Relaxed structures: R-3m NaLuS2(10-14) on Pnma YScO3(001)

3 cells of NaLuS2(10-14) on 2 of YScO3(001), with [20-2-1] along [010]; the film is strained by −0.4% and −1.4% in the plane and +0.6% along its normal. The learned potential PET-MAD placed the film on the substrate, for up to three pairs of terminations. DFT then relaxed up to 6 Å on each side of the interface, with the rest of the substrate held and the rest of the film rigid, and the same atoms of each slab alone.

The interface (21 Lu, 21 Na, 84 O, 42 S, 28 Sc and 28 Y atoms), relaxed in r2SCAN+rVV10:
224
Lattice="0 7.8883 0 -11.4296 0 0 0 0 50.4" pbc="T T F"
O -9.337 0.181 6.678
O -3.622 0.181 6.678
O -9.34 3.762 6.675
O -3.625 3.762 6.675
O -11.103 5.915 6.944
O -5.389 5.915 6.944
Y -8.353 1.974 7.415
Y -2.638 1.974 7.415
Y -8.82 5.918 7.446
Y -3.105 5.918 7.446
Sc -11.206 3.983 7.459
Sc -5.491 3.983 7.459
Sc -11.205 7.848 7.464
Sc -5.49 7.848 7.464
O -6.083 1.972 7.71
O -0.369 1.972 7.71
O -7.368 4.486 8.531
O -1.653 4.486 8.531
O -7.363 7.343 8.534
O -1.648 7.343 8.534
O -10.348 4.363 9.222
O -4.633 4.363 9.222
O -10.343 7.458 9.221
O -4.629 7.458 9.221
O -8.898 1.971 9.489
O -3.183 1.971 9.489
Y -6.072 5.912 10
Y -0.357 5.912 10
Sc -8.53 3.961 10.166
Sc -2.815 3.961 10.166
Sc -8.528 7.87 10.167
Sc -2.813 7.87 10.167
Y -11.048 1.973 10.277
Y -5.333 1.973 10.277
O -8.233 5.916 10.868
O -2.518 5.916 10.868
O -6.818 0.572 11.206
O -1.103 0.572 11.206
O -6.818 3.376 11.206
O -1.103 3.376 11.206
O -9.674 0.532 11.839
O -3.959 0.532 11.839
O -9.674 3.413 11.839
O -3.959 3.413 11.839
O -11.104 5.916 12.162
O -5.389 5.916 12.162
Y -8.208 1.972 12.761
Y -2.494 1.972 12.761
Sc -5.715 0 12.864
Sc 0 0 12.864
Sc -5.715 3.944 12.864
Sc 0 3.944 12.864
Y -8.936 5.916 12.966
Y -3.221 5.916 12.966
O -6.041 1.972 13.566
O -0.326 1.972 13.566
O -7.471 4.476 13.889
O -1.756 4.476 13.889
O -7.471 7.357 13.889
O -1.756 7.357 13.889
O -10.328 4.476 14.547
O -4.613 4.476 14.547
O -10.328 7.357 14.547
O -4.613 7.357 14.547
O -8.898 1.972 14.87
O -3.183 1.972 14.87
Y -6.079 5.916 15.47
Y -0.364 5.916 15.47
Sc -8.572 0 15.572
Sc -2.857 0 15.572
Sc -8.572 3.944 15.572
Sc -2.857 3.944 15.572
Y -11.066 1.972 15.675
Y -5.351 1.972 15.675
O -8.246 5.916 16.274
O -2.531 5.916 16.274
O -6.816 0.532 16.598
O -1.102 0.532 16.598
O -6.816 3.413 16.598
O -1.102 3.413 16.598
O -9.674 0.532 17.255
O -3.959 0.532 17.255
O -9.674 3.413 17.255
O -3.959 3.413 17.255
O -11.104 5.916 17.579
O -5.389 5.916 17.579
Y -8.208 1.972 18.178
Y -2.494 1.972 18.178
Sc -5.715 0 18.281
Sc 0 0 18.281
Sc -5.715 3.944 18.281
Sc 0 3.944 18.281
Y -8.936 5.916 18.383
Y -3.221 5.916 18.383
O -6.041 1.972 18.983
O -0.326 1.972 18.983
O -7.471 4.476 19.306
O -1.756 4.476 19.306
O -7.471 7.357 19.306
O -1.756 7.357 19.306
O -10.265 4.5 19.92
O -4.536 4.498 19.909
O -10.264 7.328 19.934
O -4.529 7.327 19.91
O -3.147 1.98 20.339
O -8.906 1.95 20.387
Y -6.103 5.918 20.83
Y -0.403 5.905 20.793
Sc -2.865 0.003 20.987
Sc -8.598 3.944 21.014
Sc -2.867 3.938 20.975
Sc -8.578 7.869 21.015
Y -5.37 1.998 21.123
Y -11.096 1.97 21.178
O -6.618 0.179 21.714
O -6.625 3.781 21.677
O -8.306 5.907 21.742
O -2.554 5.916 21.703
O -0.87 0.117 21.777
O -0.907 3.777 21.764
O -3.943 0.624 22.666
O -9.73 3.337 22.74
O -3.964 3.492 22.751
O -9.613 0.371 22.962
O -5.337 5.935 23.16
Sc -5.753 0.055 23.474
Sc -5.935 3.968 23.494
O -6.302 1.999 23.553
Sc -0.213 3.914 23.598
O -10.997 5.878 23.611
Sc -0.239 7.837 23.613
O -0.555 1.917 23.695
Y -3.171 5.747 23.733
Y -8.752 6.008 23.848
Y -8.409 2.016 24.017
Y -2.777 2.019 24.023
O -7.658 4.19 24.507
O -2.024 4.101 24.569
O -7.339 7.597 24.729
O -2.161 7.581 24.662
S -4.6 1.617 26.243
Na -6.766 3.915 26.723
Lu -2.641 7.727 26.722
Lu -6.699 7.761 26.691
S -8.586 1.788 26.807
S -4.671 5.9 26.751
S -0.853 1.744 26.894
Na -2.622 3.894 26.851
S -8.665 5.984 27.049
Na -10.44 3.813 27.14
S -0.731 5.951 27.106
Lu -10.447 0.013 27.308
Na -4.681 1.941 29.542
S -2.813 7.736 29.534
S -6.587 7.752 29.479
Lu -4.691 5.918 29.593
Na -8.454 1.98 29.712
Na -0.946 1.964 29.715
S -6.585 4.053 29.741
Lu -8.473 5.898 29.707
Lu -0.922 5.901 29.724
S -10.404 4.057 29.841
S -2.808 4.051 29.765
S -10.397 7.786 29.801
S -8.504 5.886 32.369
S -4.694 5.886 32.369
S -0.884 5.886 32.369
Na -10.409 0.086 32.466
Na -6.599 0.086 32.466
Na -2.789 0.086 32.466
Lu -10.409 4.03 32.466
Lu -6.599 4.03 32.466
Lu -2.789 4.03 32.466
S -8.504 2.174 32.563
S -4.694 2.174 32.563
S -0.884 2.174 32.563
S -10.409 4.006 35.149
S -6.599 4.006 35.149
S -2.789 4.006 35.149
Lu -8.504 2.15 35.246
Lu -4.694 2.15 35.246
Lu -0.885 2.15 35.246
Na -8.504 6.094 35.246
Na -4.694 6.094 35.246
Na -0.884 6.094 35.246
S -10.409 0.294 35.343
S -6.599 0.294 35.343
S -2.789 0.294 35.343
S -8.504 2.126 37.929
S -4.694 2.126 37.929
S -0.884 2.126 37.929
Lu -10.409 0.27 38.027
Lu -6.599 0.27 38.027
Lu -2.789 0.27 38.027
Na -10.409 4.214 38.027
Na -6.599 4.214 38.027
Na -2.789 4.214 38.027
S -8.504 6.302 38.124
S -4.694 6.302 38.124
S -0.884 6.302 38.124
S -10.408 0.256 40.717
S -6.599 0.256 40.717
S -2.789 0.256 40.717
Na -8.504 2.314 40.839
Na -4.694 2.314 40.839
Na -0.884 2.314 40.839
S -10.408 4.41 40.827
S -6.598 4.41 40.827
S -2.788 4.41 40.827
Lu -8.504 6.303 40.82
Lu -4.694 6.303 40.82
Lu -0.884 6.303 40.82
Lu -10.407 4.282 43.401
Lu -6.597 4.282 43.401
Lu -2.788 4.282 43.401
S -8.502 6.178 43.498
S -4.692 6.178 43.498
S -0.882 6.178 43.498
Na -10.405 0.463 43.615
Na -6.596 0.463 43.615
Na -2.786 0.463 43.615
S -8.501 2.551 43.741
S -4.691 2.551 43.741
S -0.881 2.551 43.741

The strained slab of R-3m NaLuS2(10-14) alone (21 Lu, 21 Na and 42 S atoms), relaxed in r2SCAN+rVV10:
84
Lattice="0 7.8883 0 -11.4296 0 0 0 0 30.24" pbc="T T F"
S -8.512 1.723 6.631
S -4.702 1.723 6.631
S -0.892 1.723 6.631
Na -10.416 3.822 6.736
Na -6.607 3.822 6.736
Na -2.797 3.822 6.736
S -8.512 6.003 6.868
S -4.702 6.003 6.868
S -0.892 6.003 6.868
Lu -10.417 7.883 6.971
Lu -6.607 7.883 6.971
Lu -2.797 7.883 6.971
Na -8.512 1.978 9.527
Na -4.702 1.978 9.527
Na -0.892 1.978 9.527
S -10.417 7.76 9.538
S -6.607 7.76 9.538
S -2.797 7.76 9.538
Lu -8.512 5.877 9.551
Lu -4.702 5.877 9.551
Lu -0.892 5.877 9.551
S -10.417 4.047 9.654
S -6.607 4.047 9.654
S -2.797 4.047 9.654
S -8.512 5.877 12.243
S -4.702 5.877 12.243
S -0.892 5.877 12.243
Na -10.417 0.076 12.34
Na -6.607 0.076 12.34
Na -2.797 0.076 12.34
Lu -10.417 4.021 12.34
Lu -6.607 4.021 12.34
Lu -2.797 4.021 12.34
S -8.512 2.165 12.438
S -4.702 2.165 12.438
S -0.892 2.165 12.438
S -10.417 3.997 15.024
S -6.607 3.997 15.024
S -2.797 3.997 15.024
Lu -8.512 2.141 15.121
Lu -4.702 2.141 15.121
Lu -0.892 2.141 15.121
Na -8.512 6.085 15.121
Na -4.702 6.085 15.121
Na -0.892 6.085 15.121
S -10.417 0.284 15.218
S -6.607 0.284 15.218
S -2.797 0.284 15.218
S -8.512 2.116 17.804
S -4.702 2.116 17.804
S -0.892 2.116 17.804
Lu -10.417 0.261 17.901
Lu -6.607 0.261 17.901
Lu -2.797 0.261 17.901
Na -10.417 4.205 17.901
Na -6.607 4.205 17.901
Na -2.797 4.205 17.901
S -8.512 6.293 17.998
S -4.702 6.293 17.998
S -0.892 6.293 17.998
S -10.416 0.247 20.592
S -6.606 0.247 20.592
S -2.797 0.247 20.592
Na -8.512 2.305 20.713
Na -4.702 2.305 20.713
Na -0.892 2.305 20.713
S -10.416 4.4 20.701
S -6.606 4.4 20.701
S -2.796 4.4 20.701
Lu -8.511 6.293 20.695
Lu -4.702 6.293 20.695
Lu -0.892 6.293 20.695
Lu -10.415 4.273 23.276
Lu -6.605 4.273 23.276
Lu -2.795 4.273 23.276
S -8.509 6.168 23.373
S -4.7 6.168 23.373
S -0.89 6.168 23.373
Na -10.413 0.454 23.489
Na -6.603 0.454 23.489
Na -2.793 0.454 23.489
S -8.509 2.542 23.615
S -4.699 2.542 23.615
S -0.889 2.542 23.615
